Relaxed crystal structures

RbNaPbO3 (C2/c), relaxed in r2SCAN+rVV10:
{"group": "C2/c", "cell": {"a": 5.981, "b": 11.716, "c": 5.89, "beta": 100.58}, "sites": [["Rb", "4e", 0, 0.2411, 0.25], ["Na", "4e", 0, 0.9271, 0.25], ["Pb", "4e", 0, 0.563, 0.25], ["O", "4e", 0, 0.7358, 0.25], ["O", "8f", 0.2291, 0.4649, 0.4951]]}

Rb4Sb2O5 (P21/m), relaxed in r2SCAN+rVV10:
{"group": "P2_1/m", "cell": {"a": 8.092, "b": 6.527, "c": 9.655, "beta": 102.11}, "sites": [["Rb", "2e", 0.2035, 0.25, 0.8123], ["Rb", "2e", 0.7026, 0.25, 0.812], ["Rb", "2e", 0.3686, 0.25, 0.4746], ["Rb", "2e", 0.8694, 0.25, 0.477], ["Sb", "2e", 0.0491, 0.25, 0.1674], ["Sb", "2e", 0.5349, 0.25, 0.1679], ["O", "2e", 0.2801, 0.25, 0.1199], ["O", "4f", 0.0749, 0.028, 0.2998], ["O", "4f", 0.5752, 0.0279, 0.3002]]}

Rb4Bi2O5 (P21/m), relaxed in r2SCAN+rVV10:
{"group": "P2_1/m", "cell": {"a": 8.193, "b": 6.618, "c": 9.692, "beta": 102.22}, "sites": [["Rb", "2e", 0.2007, 0.25, 0.7975], ["Rb", "2e", 0.6979, 0.25, 0.7963], ["Rb", "2e", 0.3661, 0.25, 0.4672], ["Rb", "2e", 0.87, 0.25, 0.4756], ["Bi", "2e", 0.0395, 0.25, 0.1578], ["Bi", "2e", 0.5411, 0.25, 0.1605], ["O", "2e", 0.276, 0.25, 0.1001], ["O", "4f", 0.0744, 0.0229, 0.3009], ["O", "4f", 0.5764, 0.0229, 0.3035]]}

RbBO2 (R-3c), relaxed in r2SCAN+rVV10:
{"group": "R-3c", "cell": {"a": 13.15, "c": 7.516}, "sites": [["Rb", "18e", 0.5611, 0, 0.25], ["B", "18e", 0.8901, 0, 0.25], ["O", "18e", 0.7901, 0, 0.25], ["O", "18e", 0.105, 0, 0.25]]}

RbTl2BO3 (P213), relaxed in r2SCAN+rVV10:
{"group": "P2_13", "cell": {"a": 8.06}, "sites": [["Rb", "4a", 0.981, 0.981, 0.981], ["Tl", "4a", 0.4892, 0.4892, 0.4892], ["Tl", "4a", 0.73, 0.73, 0.73], ["B", "4a", 0.1981, 0.1981, 0.1981], ["O", "12b", 0.0687, 0.3106, 0.2097]]}

Rb2TlBiO3 (P213), relaxed in r2SCAN+rVV10:
{"group": "P2_13", "cell": {"a": 8.669}, "sites": [["Rb", "4a", 0.23, 0.23, 0.23], ["Rb", "4a", 0.7313, 0.7313, 0.7313], ["Tl", "4a", 0.4942, 0.4942, 0.4942], ["Bi", "4a", -0.0033, -0.0033, -0.0033], ["O", "12b", 0.9705, -0.0078, 0.2328]]}

Rb2Tl2TiO4 (P21/c), relaxed in r2SCAN+rVV10:
{"group": "P2_1/c", "cell": {"a": 10.8, "b": 6.63, "c": 11.332, "beta": 105.26}, "sites": [["Rb", "4e", 0.0927, 0.1664, 0.265], ["Rb", "4e", 0.3198, 0.1986, 0.5988], ["Tl", "4e", 0.1017, 0.747, 0.5365], ["Tl", "4e", 0.4747, 0.717, 0.6009], ["Ti", "4e", 0.2841, 0.7384, 0.3061], ["O", "4e", 0.1658, 0.5516, 0.2341], ["O", "4e", 0.2344, 0.6211, 0.9252], ["O", "4e", 0.2827, 0.5893, 0.677], ["O", "4e", 0.4392, 0.6241, 0.3748]]}

Rb2Tl2GeO4 (P21/c), relaxed in r2SCAN+rVV10:
{"group": "P2_1/c", "cell": {"a": 10.785, "b": 6.561, "c": 15.06, "beta": 129.74}, "sites": [["Rb", "4e", 0.0712, 0.0479, 0.3661], ["Rb", "4e", 0.4233, 0.5701, 0.1861], ["Tl", "4e", 0.1363, 0.0946, 0.1491], ["Tl", "4e", 0.3899, 0.6996, 0.4013], ["Ge", "4e", 0.2559, 0.5032, 0.51], ["O", "4e", 0.1464, 0.6733, 0.5299], ["O", "4e", 0.1729, 0.012, 0.8653], ["O", "4e", 0.2629, 0.2271, 0.0724], ["O", "4e", 0.4563, 0.5954, 0.584]]}
